Relaxed point defects in Al4C2SeS (I-4)

Each is one defect in a periodic cell, named by the atoms that it adds and removes. Nearby atoms may have rearranged, and its site needn't be the most stable one. Unless it was free, the lattice is the bulk crystal's, which may come from another functional.

Mn in place of one Al atom (Al31C16MnS8Se8, charge +2, atomic moments summing to 2.3 μB), loosely relaxed in HSE06:
64
Lattice="-10.1978 0 0 0 -10.1978 0 -5.0989 -5.0989 9.7406" pbc="T T T"
Se -7.687 -7.663 0.023
Se -7.659 -2.545 0.004
Se -2.52 -2.519 0.007
C -10.169 -10.111 0.065
Al -4.26 -8.946 1.232
Al -0.89 -6.341 1.163
Al -4.232 -3.853 1.24
Al -9.351 -3.844 1.235
Al -5.931 -1.275 1.205
Mn -9.256 -8.984 1.281
Al -5.94 -6.333 1.273
Al -0.881 -1.235 1.336
S -7.663 -10.185 2.419
S -2.569 -10.199 2.433
C -10.174 -7.722 2.363
C -5.089 -7.648 2.436
S -7.652 -5.101 2.416
S -2.527 -5.125 2.418
C -10.198 -2.562 2.447
C -5.102 -2.557 2.431
Al -3.808 -11.904 3.636
Al -11.525 -8.594 3.638
Al -6.371 -8.482 3.647
Al -8.831 -6.776 3.616
Al -3.779 -6.792 3.621
Al -11.508 -3.427 3.623
Al -6.4 -3.408 3.629
Al -8.922 -11.917 3.653
Se -10.195 -5.137 4.834
C -7.644 -12.747 4.872
Se -10.188 -10.206 4.878
Se -5.109 -10.202 4.863
C -12.728 -7.659 4.861
C -7.635 -7.649 4.873
Se -5.09 -5.102 4.853
C -2.547 -2.559 4.861
Al -11.894 -11.511 6.103
Al -6.8 -11.486 6.109
Al -8.505 -8.884 6.118
Al -3.405 -8.906 6.105
Al -11.869 -6.415 6.106
Al -6.772 -6.388 6.104
Al -8.506 -3.809 6.1
Al -3.402 -3.811 6.089
S -10.217 -12.758 7.301
S -5.085 -12.736 7.286
C -12.743 -10.208 7.304
C -7.65 -10.189 7.308
S -10.187 -7.646 7.311
S -5.089 -7.614 7.317
C -12.736 -5.098 7.294
C -7.631 -5.096 7.307
Al -11.427 -14.461 8.484
Al -6.35 -14.351 8.454
Al -8.961 -11.053 8.48
Al -14.077 -11.038 8.48
Al -11.448 -9.333 8.492
Al -6.355 -9.323 8.496
Al -14.007 -5.971 8.474
Al -8.935 -5.951 8.5
Se -7.665 -12.751 9.73
C -10.204 -10.203 9.734
C -5.1 -10.184 9.73
C -10.192 -5.102 9.736

Mn in place of one Al atom (Al31C16MnS8Se8, charge +1, atomic moments summing to 3.1 μB), loosely relaxed in HSE06:
64
Lattice="-10.1978 0 0 0 -10.1978 0 -5.0989 -5.0989 9.7406" pbc="T T T"
C -0.019 -10.17 0.005
Se -7.694 -7.638 0.005
Se -7.646 -2.547 0.004
Se -2.525 -2.525 0.002
C -5.097 -0.005 0.004
Al -4.25 -8.946 1.231
Al -5.95 -6.344 1.249
Al -0.89 -6.313 1.182
Al -4.231 -3.853 1.241
Al -9.34 -3.844 1.231
Al -5.943 -1.259 1.248
Mn -9.32 -8.961 1.266
Al -0.863 -1.253 1.312
S -2.554 -10.202 2.436
C -5.096 -7.654 2.432
C -10.229 -7.634 2.407
S -7.646 -5.099 2.42
S -2.541 -5.106 2.424
C -5.088 -2.564 2.437
S -7.617 -10.246 2.453
C -10.182 -2.561 2.452
Al -8.874 -11.905 3.637
Al -3.799 -11.906 3.638
Al -11.518 -8.565 3.644
Al -6.387 -8.524 3.627
Al -8.844 -6.778 3.618
Al -3.79 -6.794 3.62
Al -11.496 -3.417 3.629
Al -6.39 -3.41 3.636
Se -10.198 -5.128 4.842
Se -10.186 -10.209 4.865
Se -5.091 -10.203 4.876
C -7.633 -7.657 4.863
C -12.737 -7.648 4.866
Se -5.09 -5.106 4.86
C -12.738 -2.559 4.869
C -7.639 -2.565 4.883
Al -11.887 -11.505 6.107
Al -6.794 -11.494 6.106
Al -8.506 -8.892 6.105
Al -3.397 -8.904 6.104
Al -11.873 -6.407 6.109
Al -6.781 -6.395 6.098
Al -8.509 -3.811 6.102
Al -3.401 -3.808 6.098
S -10.211 -12.758 7.304
S -5.087 -12.739 7.289
C -12.737 -10.198 7.301
C -7.65 -10.191 7.3
S -10.187 -7.645 7.305
S -5.091 -7.625 7.302
C -12.738 -5.098 7.303
C -7.646 -5.105 7.3
Al -6.357 -14.374 8.446
Al -11.441 -14.448 8.504
Al -8.956 -11.052 8.483
Al -14.056 -11.035 8.482
Al -11.441 -9.334 8.492
Al -6.349 -9.324 8.486
Al -14.021 -5.981 8.476
Al -8.946 -5.953 8.501
Se -7.66 -12.743 9.724
C -10.196 -10.197 9.735
C -5.098 -10.177 9.721

Mn in place of one Al atom (Al31C16MnS8Se8, atomic moments summing to 3.8 μB), relaxed in HSE06:
64
Lattice="-10.1978 0 0 0 -10.1978 0 -5.0989 -5.0989 9.7406" pbc="T T T"
Se -7.646 -2.542 0
Se -2.544 -2.547 0
Al -4.241 -8.949 1.233
Al -5.936 -6.347 1.224
Al -0.885 -6.337 1.204
Al -4.223 -3.854 1.237
Al -9.344 -3.846 1.233
Al -5.927 -1.265 1.244
Mn -9.27 -8.979 1.294
Al -0.878 -1.239 1.276
S -2.564 -10.199 2.445
C -10.28 -7.628 2.433
C -5.087 -7.648 2.432
S -7.646 -5.104 2.417
S -2.552 -5.095 2.425
C -5.081 -2.569 2.437
C -10.193 -2.549 2.44
S -7.555 -10.27 2.469
Al -8.876 -11.897 3.627
Al -3.798 -11.899 3.637
Al -11.539 -8.516 3.643
Al -6.377 -8.523 3.624
Al -8.879 -6.805 3.6
Al -3.795 -6.784 3.629
Al -11.499 -3.41 3.624
Al -6.394 -3.414 3.624
Se -10.203 -5.123 4.839
Se -10.193 -10.197 4.852
Se -5.084 -10.2 4.89
C -7.639 -7.66 4.85
C -2.565 -7.643 4.889
Se -5.096 -5.1 4.869
C -12.74 -2.553 4.873
C -7.639 -2.565 4.872
Al -11.884 -11.493 6.106
Al -6.786 -11.504 6.106
Al -8.504 -8.901 6.093
Al -3.41 -8.892 6.128
Al -11.888 -6.398 6.115
Al -6.791 -6.402 6.093
Al -8.513 -3.812 6.089
Al -3.403 -3.796 6.112
S -10.188 -12.749 7.28
S -5.093 -12.75 7.305
C -12.737 -10.193 7.305
C -7.642 -10.194 7.293
S -10.192 -7.648 7.294
S -5.1 -7.62 7.318
C -12.734 -5.088 7.311
C -7.662 -5.11 7.283
Al -11.425 -14.427 8.5
Al -6.379 -14.424 8.469
Al -14.035 -11.056 8.502
Al -8.95 -11.048 8.48
Al -11.438 -9.334 8.497
Al -6.343 -9.333 8.49
Al -8.949 -5.965 8.491
Al -14.033 -5.933 8.507
Se -12.702 -12.722 9.72
Se -7.664 -12.745 9.719
C -10.182 -10.188 9.731
C -5.096 -10.193 9.729
C -10.185 -5.106 9.738
C -5.165 -5.102 9.732

Mn in place of one Al atom (Al31C16MnS8Se8, charge -1, atomic moments summing to 4.5 μB), relaxed in HSE06:
64
Lattice="-10.1978 0 0 0 -10.1978 0 -5.0989 -5.0989 9.7406" pbc="T T T"
C -5.09 -0.004 0
Al -4.225 -8.95 1.236
Al -5.948 -6.355 1.218
Al -4.233 -3.854 1.238
Al -9.33 -3.849 1.234
Al -0.847 -1.258 1.215
Mn -9.367 -8.969 1.265
Al -0.853 -6.334 1.251
Al -5.943 -1.25 1.255
S -2.539 -10.196 2.436
C -5.09 -7.65 2.431
S -7.632 -5.092 2.431
S -2.565 -5.08 2.431
C -10.188 -2.552 2.434
C -5.082 -2.561 2.437
S -7.568 -10.255 2.466
C -10.259 -7.542 2.515
Al -8.871 -11.885 3.617
Al -3.786 -11.887 3.623
Al -11.506 -8.463 3.644
Al -6.403 -8.523 3.61
Al -8.907 -6.776 3.64
Al -3.798 -6.786 3.63
Al -11.493 -3.405 3.626
Al -6.393 -3.407 3.625
C -12.738 -12.744 4.872
Se -10.194 -10.195 4.852
Se -5.084 -10.204 4.867
C -7.642 -7.655 4.859
C -2.57 -7.642 4.891
Se -10.2 -5.073 4.888
Se -5.097 -5.097 4.875
C -7.639 -2.557 4.872
Al -11.876 -11.493 6.108
Al -6.777 -11.504 6.104
Al -8.501 -8.906 6.094
Al -3.414 -8.904 6.112
Al -11.889 -6.393 6.109
Al -6.795 -6.407 6.099
Al -8.514 -3.792 6.106
Al -3.401 -3.793 6.115
S -10.183 -12.738 7.301
S -5.092 -12.75 7.302
C -12.738 -10.196 7.302
C -7.641 -10.203 7.296
S -10.195 -7.653 7.29
S -5.102 -7.677 7.274
C -12.739 -5.097 7.306
C -7.671 -5.11 7.28
Al -6.355 -14.481 8.474
Al -11.449 -14.429 8.513
Al -14.03 -11.064 8.505
Al -8.939 -11.059 8.497
Al -11.437 -9.343 8.499
Al -6.339 -9.341 8.49
Al -14.061 -5.968 8.475
Al -8.954 -5.963 8.49
Se -7.635 -12.753 9.727
Se -12.708 -12.722 9.722
C -15.289 -10.195 9.734
C -10.182 -10.195 9.735
Se -7.662 -7.664 9.732
Se -12.736 -7.649 9.731
C -5.155 -5.195 9.652

Mn in place of one Al atom (Al31C16MnS8Se8, charge +4, atomic moments summing to 2.3 μB), loosely relaxed in HSE06:
64
Lattice="-10.1978 0 0 0 -10.1978 0 -5.0989 -5.0989 9.7406" pbc="T T T"
C -10.179 -10.134 0.047
Se -7.687 -7.668 0.032
Se -7.65 -2.534 0.006
Al -4.25 -8.942 1.235
Al -0.878 -6.352 1.169
Al -9.343 -3.855 1.239
Al -4.229 -3.847 1.228
Al -5.926 -1.268 1.214
Mn -9.265 -9.002 1.284
Al -5.944 -6.325 1.271
Al -0.891 -1.247 1.314
S -7.659 -10.197 2.432
S -2.565 -10.196 2.42
C -10.185 -7.694 2.383
C -5.094 -7.648 2.429
S -7.645 -5.089 2.418
S -2.536 -5.138 2.4
C -10.21 -2.57 2.439
C -5.094 -2.555 2.425
Al -8.94 -11.923 3.65
Al -3.804 -11.856 3.596
Al -11.512 -8.592 3.613
Al -6.371 -8.493 3.642
Al -8.836 -6.768 3.597
Al -3.788 -6.776 3.611
Al -11.52 -3.486 3.587
Al -6.394 -3.406 3.617
C -12.73 -7.656 4.842
Se -10.203 -5.143 4.832
Se -5.068 -5.082 4.847
C -2.545 -2.556 4.828
Se -10.208 -10.217 4.868
Se -5.097 -10.195 4.86
C -7.634 -7.642 4.86
C -7.645 -2.549 4.858
Al -11.903 -11.509 6.147
Al -6.789 -11.494 6.125
Al -8.505 -8.886 6.131
Al -3.415 -8.889 6.146
Al -11.857 -6.424 6.143
Al -6.779 -6.393 6.123
Al -8.513 -3.798 6.121
Al -3.396 -3.812 6.138
S -10.23 -12.762 7.294
S -5.072 -12.733 7.277
C -12.746 -10.2 7.314
C -7.651 -10.196 7.299
S -10.191 -7.649 7.308
S -5.083 -7.606 7.312
C -12.727 -5.105 7.304
C -7.631 -5.089 7.302
Al -11.423 -14.452 8.499
Al -6.349 -14.356 8.467
Al -8.958 -11.051 8.49
Al -14.078 -11.044 8.495
Al -11.449 -9.33 8.514
Al -6.363 -9.322 8.5
Al -14.011 -5.969 8.492
Al -8.929 -5.958 8.504
Se -7.664 -12.752 9.718
C -10.203 -10.202 9.734
C -5.104 -10.182 9.722
Se -7.622 -7.624 9.736
C -10.185 -5.101 9.731

Mn in place of one Al atom (Al31C16MnS8Se8, charge -2, atomic moments summing to 4.3 μB), relaxed in HSE06:
64
Lattice="-10.1978 0 0 0 -10.1978 0 -5.0989 -5.0989 9.7406" pbc="T T T"
C -5.093 -0.005 0
Al -4.226 -8.949 1.235
Al -5.955 -6.36 1.209
Al -0.857 -6.335 1.248
Al -9.323 -3.85 1.234
Al -4.224 -3.853 1.24
Al -0.852 -1.257 1.217
Mn -9.364 -8.969 1.273
Al -5.948 -1.248 1.26
S -2.543 -10.195 2.438
C -5.095 -7.649 2.425
S -7.629 -5.098 2.433
S -2.561 -5.081 2.437
C -10.187 -2.554 2.428
C -5.078 -2.56 2.431
S -7.566 -10.261 2.473
C -10.264 -7.537 2.515
Al -8.862 -11.895 3.607
Al -3.779 -11.893 3.618
Al -11.515 -8.458 3.639
Al -6.412 -8.517 3.601
Al -8.898 -6.785 3.63
Al -3.792 -6.793 3.617
Al -11.498 -3.394 3.621
Al -6.398 -3.398 3.614
C -12.737 -12.741 4.873
Se -10.193 -10.196 4.855
Se -5.082 -10.197 4.873
C -7.642 -7.656 4.858
C -2.571 -7.638 4.887
Se -10.197 -5.075 4.887
Se -5.098 -5.099 4.879
C -7.639 -2.56 4.869
Al -11.886 -11.498 6.117
Al -6.789 -11.512 6.106
Al -8.49 -8.901 6.1
Al -3.402 -8.895 6.116
Al -11.901 -6.397 6.113
Al -6.806 -6.417 6.107
Al -8.502 -3.785 6.113
Al -3.39 -3.781 6.121
S -10.178 -12.743 7.301
S -5.095 -12.75 7.307
C -12.737 -10.191 7.305
C -7.641 -10.206 7.299
S -10.195 -7.652 7.293
S -5.1 -7.678 7.28
C -12.74 -5.095 7.308
C -7.672 -5.112 7.284
Al -6.361 -14.476 8.474
Al -11.456 -14.425 8.513
Al -14.025 -11.066 8.502
Al -8.938 -11.063 8.493
Al -11.44 -9.339 8.501
Al -6.34 -9.342 8.486
Al -14.057 -5.966 8.474
Al -8.953 -5.964 8.49
C -5.158 -5.197 9.649
Se -7.64 -12.754 9.732
Se -12.718 -12.73 9.717
C -15.287 -10.195 9.733
C -10.178 -10.193 9.736
Se -7.653 -7.663 9.734
Se -12.735 -7.646 9.734

Mn in place of one Al atom (Al31C16MnS8Se8, charge -4, atomic moments summing to 4.3 μB), relaxed in HSE06:
64
Lattice="-10.1978 0 0 0 -10.1978 0 -5.0989 -5.0989 9.7406" pbc="T T T"
Se -2.541 -7.654 -0.001
Se -7.633 -2.553 0.001
Al -4.236 -8.96 1.247
Al -5.952 -6.347 1.227
Al -9.334 -3.858 1.243
Al -4.232 -3.862 1.249
Al -0.841 -1.239 1.235
Mn -9.364 -8.976 1.272
Al -0.853 -6.321 1.26
Al -5.94 -1.236 1.272
S -2.542 -10.194 2.437
C -5.097 -7.651 2.426
S -7.633 -5.099 2.435
S -2.558 -5.082 2.438
C -10.187 -2.554 2.429
C -5.079 -2.561 2.43
S -7.561 -10.259 2.473
C -10.262 -7.541 2.509
Al -8.85 -11.898 3.59
Al -3.77 -11.897 3.601
Al -11.521 -8.457 3.623
Al -6.417 -8.515 3.595
Al -8.887 -6.79 3.614
Al -3.782 -6.799 3.599
Al -11.506 -3.39 3.607
Al -6.409 -3.391 3.601
C -12.737 -12.742 4.869
Se -10.192 -10.198 4.862
Se -5.081 -10.201 4.883
C -7.643 -7.657 4.857
C -2.569 -7.639 4.883
Se -10.195 -5.075 4.893
Se -5.097 -5.1 4.878
C -7.639 -2.558 4.869
Al -11.897 -11.509 6.127
Al -6.8 -11.522 6.122
Al -8.486 -8.886 6.117
Al -3.395 -8.882 6.127
Al -11.912 -6.407 6.123
Al -6.817 -6.425 6.117
Al -8.494 -3.773 6.124
Al -3.383 -3.77 6.131
S -5.094 -12.755 7.308
S -10.182 -12.749 7.301
C -12.74 -10.192 7.303
C -7.643 -10.205 7.301
S -10.195 -7.651 7.297
S -5.097 -7.674 7.28
C -12.744 -5.098 7.308
C -7.67 -5.11 7.285
Al -6.355 -14.477 8.463
Al -11.448 -14.432 8.498
Al -14.037 -11.059 8.488
Al -8.95 -11.06 8.48
Al -11.43 -9.346 8.482
Al -6.332 -9.344 8.472
Al -14.063 -5.971 8.466
Al -8.959 -5.959 8.48
C -5.157 -5.198 9.648
Se -12.711 -12.724 9.718
C -15.288 -10.194 9.733
C -10.181 -10.196 9.736
Se -7.65 -7.66 9.739
C -10.192 -5.104 9.738
